Relaxed structures from a DFT study of S on Mo's site at the top of the slip by 1/2[1-11] on (110) in Mo (Im-3m)

They can include metastable forms and reference structures, such as a clean host or a free molecule. Learned potentials proposed many of the starting structures, and made any amorphous part.

A guest at one site (Mo119S), relaxed in r2SCAN with the slip held:
120
Lattice="7.2765 -5.1453 0 1.8191 10.2905 0 0.4548 -1.2863 22.4573" pbc="T T T"
Mo 5.476 -3.862 1.025
Mo 1.819 -1.284 1.024
Mo 4.55 -1.292 1.022
Mo 7.281 -1.31 1.027
Mo 3.627 1.281 1.024
Mo 6.362 1.283 1.024
Mo 8.17 3.82 1.019
Mo 2.759 3.888 1.019
Mo 5.46 3.855 1.024
Mo 1.818 6.424 1.024
Mo 4.549 6.435 1.024
S 0.884 1.344 1.099
Mo 7.283 -5.134 3.233
Mo 3.635 -2.58 3.248
Mo 5.463 0.006 3.246
Mo 8.183 -0.004 3.241
Mo 1.812 2.565 3.232
Mo 4.545 2.569 3.243
Mo 6.371 5.148 3.241
Mo 2.731 7.722 3.241
Mo 6.347 -2.562 3.269
Mo 2.744 -0.014 3.256
Mo 7.275 2.57 3.253
Mo 3.641 5.148 3.254
Mo 5.457 -3.862 5.481
Mo 1.817 -1.288 5.476
Mo 4.546 -1.286 5.463
Mo 7.279 -1.283 5.479
Mo 0.91 1.286 5.47
Mo 3.638 1.288 5.477
Mo 6.372 1.292 5.475
Mo 2.725 3.855 5.47
Mo 5.457 3.858 5.474
Mo 8.191 3.863 5.466
Mo 1.819 6.432 5.474
Mo 4.544 6.424 5.475
Mo 7.278 -5.145 7.698
Mo 3.639 -2.57 7.694
Mo 6.367 -2.573 7.698
Mo 2.728 0 7.699
Mo 5.455 -0.002 7.694
Mo 8.187 -0.003 7.695
Mo 1.818 2.572 7.698
Mo 4.544 2.576 7.694
Mo 7.275 2.571 7.703
Mo 3.64 5.147 7.704
Mo 6.371 5.143 7.694
Mo 2.727 7.719 7.695
Mo 5.459 -3.858 9.918
Mo 1.821 -1.286 9.921
Mo 4.547 -1.288 9.915
Mo 7.277 -1.278 9.921
Mo 0.909 1.283 9.918
Mo 3.639 1.29 9.921
Mo 6.364 1.289 9.915
Mo 2.725 3.855 9.922
Mo 5.459 3.862 9.93
Mo 8.187 3.855 9.921
Mo 1.819 6.435 9.93
Mo 4.549 6.423 9.917
Mo 5.913 -1.291 12.348
Mo 5.908 6.431 12.348
Mo 6.821 -3.857 12.352
Mo 3.184 -1.285 12.353
Mo 2.273 1.287 12.354
Mo 5.007 1.286 12.353
Mo 7.734 1.283 12.354
Mo 1.366 3.857 12.36
Mo 4.092 3.858 12.354
Mo 6.821 3.862 12.361
Mo 3.183 6.436 12.361
Mo 2.272 9.006 12.353
Mo 5.003 -2.572 14.579
Mo 7.731 -2.572 14.577
Mo 1.363 0 14.577
Mo 4.094 0 14.575
Mo 6.821 0.001 14.58
Mo 3.185 2.571 14.578
Mo 5.912 2.572 14.573
Mo 8.64 2.573 14.58
Mo 2.275 5.145 14.573
Mo 5.002 5.146 14.582
Mo 7.73 5.145 14.576
Mo 4.093 7.718 14.576
Mo 6.822 -3.86 16.801
Mo 3.184 -1.286 16.799
Mo 5.911 -1.287 16.803
Mo 2.274 1.285 16.801
Mo 5 1.288 16.805
Mo 7.73 1.284 16.795
Mo 1.367 3.855 16.804
Mo 4.093 3.861 16.796
Mo 6.825 3.856 16.804
Mo 3.181 6.434 16.806
Mo 5.913 6.434 16.802
Mo 2.275 9.006 16.803
Mo 5.002 -2.572 19.045
Mo 7.729 -2.569 19.028
Mo 1.365 -0.001 19.037
Mo 4.095 0 19.028
Mo 6.829 0.007 19.031
Mo 3.176 2.565 19.042
Mo 5.912 2.572 19.033
Mo 8.648 2.582 19.046
Mo 2.273 5.145 19.034
Mo 4.997 5.137 19.031
Mo 7.727 5.146 19.026
Mo 4.095 7.714 19.028
Mo 6.813 -3.856 21.237
Mo 3.191 -1.293 21.246
Mo 5.917 -1.281 21.26
Mo 2.27 1.286 21.264
Mo 4.998 1.282 21.261
Mo 7.725 1.279 21.252
Mo 1.362 3.855 21.263
Mo 4.1 3.867 21.251
Mo 6.826 3.863 21.263
Mo 3.188 6.436 21.261
Mo 5.91 6.427 21.258
Mo 2.274 9.006 21.26
